Relaxed structures from a DFT study of the aqueous equilibrium [Cu(H2O)4]⁺ + CH2N5⁻ ⇌ [Cu(CH2N5)(H2O)] + 3 H2O; ligand, in any protonation state: 5-aminotetrazolate

They can include metastable forms and fragments. Learned potentials proposed many of the starting structures.

A dissolved species (1 Cu, 6 H and 3 O atoms, charge +1, singlet), relaxed in B3LYP-D4 in a continuum of water:
10
pbc="F F F"
Cu 0.014 -0.416 0.189
O -1.902 -0.908 0.335
O -0.102 1.715 -0.379
O 1.974 -0.709 0.288
H -2.484 -0.195 0.648
H -2.111 -1.677 0.89
H 0.68 2.047 -0.85
H -0.851 1.934 -0.957
H 2.281 -1.622 0.161
H 2.501 -0.169 -0.325

A dissolved species (1 Cu, 8 H and 4 O atoms, charge +1, singlet), relaxed in B3LYP-D4 in a continuum of water:
13
pbc="F F F"
Cu 0.023 -0.015 0.036
O -0.109 1.455 1.587
O 1.66 -1.36 0.498
O -1.718 -1.206 -0.222
O 0.708 1.021 -1.725
H -2.06 -1.203 -1.13
H 1.353 0.508 -2.238
H 1.366 -2.27 0.663
H 0.09 2.353 1.275
H 0.001 1.229 -2.357
H -0.99 1.523 1.988
H -2.469 -0.925 0.325
H 2.146 -1.111 1.3

A dissolved species (1 Cu, 4 H and 2 O atoms, charge +1, singlet), relaxed in B3LYP-D4 in a continuum of water:
7
pbc="F F F"
Cu 0.054 0.098 0.082
O -1.25 -0.249 1.439
O 1.397 0.515 -1.216
H -2.011 0.359 1.458
H 2.271 0.113 -1.064
H 1.166 0.309 -2.138
H -1.628 -1.146 1.44

A dissolved species (1 Cu, 10 H and 5 O atoms, charge +1, singlet), relaxed in B3LYP-D4 in a continuum of water:
16
pbc="F F F"
Cu 0.022 0.023 -0.022
O 1.001 -1.678 0.964
O 1.096 1.304 -1.461
O 0.66 1.502 1.653
O -2.081 0.515 0.414
O -0.569 -1.425 -1.738
H 1.7 -1.398 1.576
H 1.448 -2.264 0.332
H 0.687 2.179 -1.554
H 1.088 0.935 -2.359
H 1.626 1.583 1.694
H 0.41 1.175 2.53
H -2.183 0.968 1.266
H -2.657 -0.263 0.479
H -1.158 -0.985 -2.37
H -1.091 -2.171 -1.404

A dissolved species with 12 outer waters (1 Cu, 32 H and 16 O atoms, charge +1, singlet), relaxed in B3LYP-D4 in a continuum of water:
49
pbc="F F F"
Cu -0.258 0.144 -0.09
O -0.658 1.497 1.611
O 0.788 -1.599 0.38
O -2.199 -0.287 -0.928
O 0.702 1.569 -1.392
H -2.043 -0.639 -1.837
H 1.679 1.487 -1.238
H 0.274 -2.083 1.079
H -0.683 2.366 1.156
H 0.533 1.345 -2.344
H -1.596 1.336 1.889
H -2.665 0.58 -0.999
H 1.644 -1.305 0.787
O -3.26 2.205 -0.591
H -2.466 2.791 -0.563
H -3.923 2.671 -1.121
O 5.133 -1.69 2.567
H 5.98 -1.4 2.192
H 5.129 -2.652 2.441
O -3.123 -1.595 1.244
H -2.855 -1.238 0.359
H -3.912 -2.135 1.088
O -3.326 1.105 2.021
H -3.487 1.514 1.143
H -3.38 0.139 1.851
O -0.846 3.497 -0.314
H -0.194 2.948 -0.82
H -0.594 4.423 -0.443
O 3.313 1.255 -0.727
H 3.258 0.626 0.038
H 3.841 0.794 -1.396
O 1.502 1.005 3.213
H 0.699 1.237 2.683
H 1.874 1.855 3.494
O 0.016 0.927 -3.935
H 0.753 0.71 -4.526
H -0.464 0.073 -3.797
O -0.83 -2.771 2.191
H -0.891 -3.734 2.107
H -1.703 -2.426 1.878
O 2.968 -0.419 1.407
H 3.735 -0.876 1.823
H 2.526 0.111 2.118
O -1.311 -1.368 -3.256
H -0.62 -1.971 -2.866
H -1.824 -1.904 -3.878
O 0.584 -2.861 -2.04
H 0.738 -2.425 -1.165
H 1.44 -2.829 -2.494

A dissolved species with 12 outer waters (1 Cu, 30 H and 15 O atoms, charge +1, singlet), relaxed in B3LYP-D4 in a continuum of water:
46
pbc="F F F"
Cu -0.402 -0.83 -0.179
O -2.224 -0.678 0.59
O -0.436 0.912 -1.529
O 1.416 -1.603 -0.197
H -2.307 0.196 1.069
H -2.392 -1.39 1.272
H 0.329 1.198 -2.076
H -1.258 1.062 -2.064
H 1.52 -2.458 -0.693
H 2.093 -0.96 -0.541
O 3.114 0.345 -0.877
H 2.758 0.937 -1.587
H 4.046 0.19 -1.088
O 1.855 1.99 -2.611
H 1.781 2.873 -2.162
H 2.116 2.163 -3.527
O -2.775 1.262 -2.856
H -3.319 0.563 -2.411
H -2.737 1.001 -3.788
O -2.589 -2.561 2.432
H -1.791 -2.478 3.018
H -2.533 -3.451 2.051
O -2.269 1.681 1.852
H -3.003 2.259 1.594
H -1.459 2.103 1.469
O 0.006 2.583 0.611
H -0.209 2.015 -0.168
H 0.767 2.115 1.043
O -0.425 -2.153 4.017
H -0.153 -2.925 4.536
H 0.371 -1.904 3.486
O 1.539 4.196 -1.055
H 0.95 3.746 -0.401
H 1.006 4.919 -1.419
O -4.127 -0.613 -1.398
H -3.466 -0.707 -0.67
H -4.166 -1.487 -1.817
O 2.212 1.304 1.612
H 2.025 0.453 2.063
H 2.618 1.028 0.761
O 1.609 -3.959 -1.47
H 1.412 -3.893 -2.418
H 2.498 -4.347 -1.433
O 1.747 -1.351 2.532
H 1.68 -1.601 1.581
H 2.574 -1.746 2.847

A dissolved species with 12 outer waters (1 C, 26 H, 5 N and 12 O atoms, charge -1, singlet), relaxed in B3LYP-D4 in a continuum of water:
44
pbc="F F F"
N -1.632 2.042 -0.644
C -0.666 1.148 -0.23
N 0.582 1.088 -0.712
N 1.178 0.113 -0.01
N 0.348 -0.388 0.851
N -0.835 0.245 0.751
H -1.446 2.429 -1.568
H -2.591 1.672 -0.574
O -2.156 0.657 3.225
H -1.678 0.509 2.372
H -1.528 1.139 3.783
O 3.55 -1.084 -0.759
H 2.724 -0.619 -0.452
H 3.748 -0.681 -1.64
O 2.64 -3.655 -0.717
H 3.324 -4.198 -0.297
H 3.032 -2.745 -0.773
O -1.909 -3.68 -0.438
H -1.725 -3.582 -1.384
H -1.032 -3.545 0.009
O -4.411 0.957 -0.154
H -4.373 1.448 0.701
H -4.083 0.058 0.063
O -3.149 -1.434 0.672
H -2.345 -0.878 0.779
H -2.813 -2.239 0.215
O 5.587 -0.806 1.064
H 5.473 -1.546 1.679
H 4.849 -0.907 0.414
O -2.107 4.136 1.229
H -2.377 4.927 0.739
H -1.863 3.476 0.533
O 3.966 0.214 -3.166
H 3.736 -0.326 -3.938
H 3.246 0.894 -3.105
O 0.422 -3.228 0.917
H 1.212 -3.417 0.357
H 0.425 -2.248 1.022
O 1.96 2.06 -2.882
H 2.309 2.935 -2.656
H 1.438 1.77 -2.079
O -4.082 2.4 2.231
H -3.491 3.114 1.903
H -3.456 1.775 2.667

A dissolved species (1 C, 1 Cu, 4 H, 5 N and 1 O atoms, singlet), relaxed in B3LYP-D4 in a continuum of water:
12
pbc="F F F"
Cu 0.834 -1.035 0.509
N -1.149 0.683 -1.638
C -0.773 1.243 -0.446
N 0.036 0.657 0.46
N 0.204 1.572 1.452
N -0.466 2.632 1.144
N -1.097 2.474 -0.039
H -1.972 1.098 -2.068
H -1.142 -0.333 -1.675
O 1.623 -2.786 0.521
H 1.309 -3.386 1.22
H 2.594 -2.818 0.56

A dissolved species (1 C, 1 Cu, 4 H, 5 N and 1 O atoms, singlet), relaxed in B3LYP-D4 in a continuum of water:
12
pbc="F F F"
Cu 1.413 -0.202 -0.351
N -1.457 0.554 1.316
C -1.504 -0.047 0.087
N -0.425 -0.416 -0.635
N -0.915 -1.031 -1.744
N -2.205 -1.025 -1.676
N -2.622 -0.418 -0.544
H -2.312 1.028 1.596
H -0.613 1.082 1.524
O 3.31 -0.016 -0.117
H 3.656 0.893 -0.156
H 3.673 -0.401 0.699

A dissolved species (1 C, 1 Cu, 4 H, 5 N and 1 O atoms, singlet), relaxed in B3LYP-D4 in a continuum of water:
12
pbc="F F F"
Cu 1.358 1.453 0.502
N -0.678 -1.218 1.02
C -0.654 -0.592 -0.155
N 0.092 0.473 -0.499
N -0.217 0.779 -1.788
N -1.095 -0.027 -2.239
N -1.388 -0.894 -1.244
H -0.053 -0.922 1.763
H -1.256 -2.042 1.158
O 2.527 2.457 1.508
H 3.439 2.171 1.347
H -2.075 -1.638 -1.373

A dissolved species with 12 outer waters (1 C, 1 Cu, 28 H, 5 N and 13 O atoms, singlet), relaxed in B3LYP-D4 in a continuum of water:
48
pbc="F F F"
Cu 0.62 -2.559 -1.142
N 1.562 -0.35 -3.59
C 1.521 0.029 -2.285
N 1.218 -0.783 -1.249
N 1.353 -0.023 -0.138
N 1.709 1.165 -0.489
N 1.83 1.249 -1.824
H 1.527 0.401 -4.275
H 1.031 -1.179 -3.843
O -0.042 -4.328 -1.024
H -0.42 -4.54 -0.117
H 0.626 -5.036 -1.237
O -2.045 0.308 -1.251
H -1.246 -0.15 -1.549
H -1.769 1.246 -1.109
O 0.669 3.286 0.974
H 1.169 2.559 0.523
H 1.052 4.112 0.6
O 0.026 -0.664 2.242
H 0.557 -0.459 1.432
H -0.912 -0.684 1.919
O -2.982 1.832 2.723
H -2.019 1.967 2.923
H -3.216 2.555 2.121
O 1.733 5.344 -0.571
H 1.27 6.195 -0.59
H 1.396 4.849 -1.36
O -0.29 1.961 3.232
H -0.096 1.037 2.951
H 0.087 2.518 2.516
O -1.384 2.954 -0.822
H -0.746 3.101 -0.077
H -2.156 3.504 -0.62
O -0.996 -4.805 1.391
H -0.451 -4.225 1.987
H -1.904 -4.475 1.474
O 0.621 -3.232 2.876
H 0.532 -3.328 3.836
H 0.409 -2.279 2.688
O -2.56 -0.556 1.339
H -2.806 0.279 1.801
H -2.41 -0.282 0.403
O 0.719 3.73 -2.579
H -0.127 3.549 -2.118
H 1.228 2.895 -2.432
O 1.746 -6.248 -1.62
H 2.661 -5.957 -1.481
H 1.705 -6.484 -2.561

A dissolved species with 12 outer waters (1 C, 1 Cu, 28 H, 5 N and 13 O atoms, singlet), relaxed in B3LYP-D4 in a continuum of water:
48
pbc="F F F"
Cu 0.603 -1.549 -0.021
N 3.33 -0.131 4.207
C 2.288 -0.338 3.348
N 2.399 -0.878 2.127
N 1.134 -0.943 1.682
N 0.306 -0.481 2.576
N 0.996 -0.087 3.641
H 4.25 -0.064 3.779
H 3.166 0.552 4.942
O 0.02 -2.228 -1.689
H -0.84 -1.796 -1.981
H 0.674 -2.098 -2.436
O 3.922 -0.675 -0.184
H 3.506 -0.836 0.701
H 3.764 -1.49 -0.686
O -1.968 0.745 1.564
H -1.247 0.213 1.984
H -2.288 1.333 2.292
O -2.219 -1.01 -2.377
H -1.882 -0.113 -2.622
H -2.732 -0.886 -1.537
O -3.606 -0.678 -0.055
H -3.803 -1.524 0.373
H -3.038 -0.184 0.592
O 1.784 -1.803 -3.63
H 1.729 -0.819 -3.731
H 1.506 -2.165 -4.485
O 2.357 1.429 -1.124
H 1.483 1.463 -0.671
H 2.845 0.652 -0.764
O -1.077 1.401 -2.96
H -1.501 2.062 -3.527
H -0.163 1.273 -3.32
O -0.519 1.492 5.339
H 0.062 0.891 4.798
H -0.81 0.954 6.091
O -2.602 2.315 3.739
H -1.888 2.013 4.357
H -3.432 2.071 4.176
O 1.529 0.905 -3.604
H 1.914 1.133 -2.708
H 2 1.454 -4.249
O -0.252 1.899 -0.315
H -0.884 1.514 0.334
H -0.659 1.763 -1.198
O -3.726 -2.109 -4.408
H -3.175 -1.732 -3.68
H -3.256 -2.911 -4.681

A dissolved species with 12 outer waters (1 C, 1 Cu, 30 H, 5 N and 14 O atoms, singlet), relaxed in B3LYP-D4 in a continuum of water:
51
pbc="F F F"
Cu -1.258 -1.585 0.46
N -0.506 1.57 1.398
C -1.208 1.351 0.247
N -1.589 0.142 -0.203
N -2.191 0.37 -1.395
N -2.171 1.632 -1.65
N -1.556 2.29 -0.648
H -0.631 0.864 2.133
H -0.492 2.538 1.726
O -0.874 -3.347 1.092
O 1.278 -2.065 -1.615
H 0.118 -3.445 1.093
H -1.21 -4.04 0.452
H 0.492 -2.513 -1.998
H 1.459 -2.516 -0.764
O -3.045 -1.738 -2.967
H -2.779 -0.936 -2.44
H -3.214 -1.41 -3.864
O -0.924 -3.386 -2.741
H -1.699 -2.778 -2.891
H -0.715 -3.764 -3.608
O 2.396 0.455 -1.571
H 1.857 -0.363 -1.671
H 1.828 1.224 -1.804
O 1.105 2.939 -1.875
H 0.184 2.847 -1.565
H 1.574 3.32 -1.094
O -0.382 -0.636 3.388
H -0.895 -1.457 3.392
H 0.537 -0.91 3.163
O -1.644 -5.1 -0.752
H -2.601 -5.249 -0.795
H -1.429 -4.544 -1.544
O 2.304 1.027 1.083
H 2.403 0.76 0.131
H 1.339 1.214 1.171
O 1.787 -3.256 0.912
H 2.057 -2.552 1.558
H 2.393 -4 1.045
O 2.375 3.82 0.457
H 2.517 2.899 0.762
H 1.605 4.131 0.988
O 2.228 -1.193 2.592
H 2.939 -1.205 3.251
H 2.366 -0.369 2.048
O 0.081 4.541 1.86
H -0.559 4.843 1.167
H 0.108 5.247 2.522
O -1.605 5.02 -0.225
H -2.51 5.266 0.019
H -1.643 4.044 -0.428
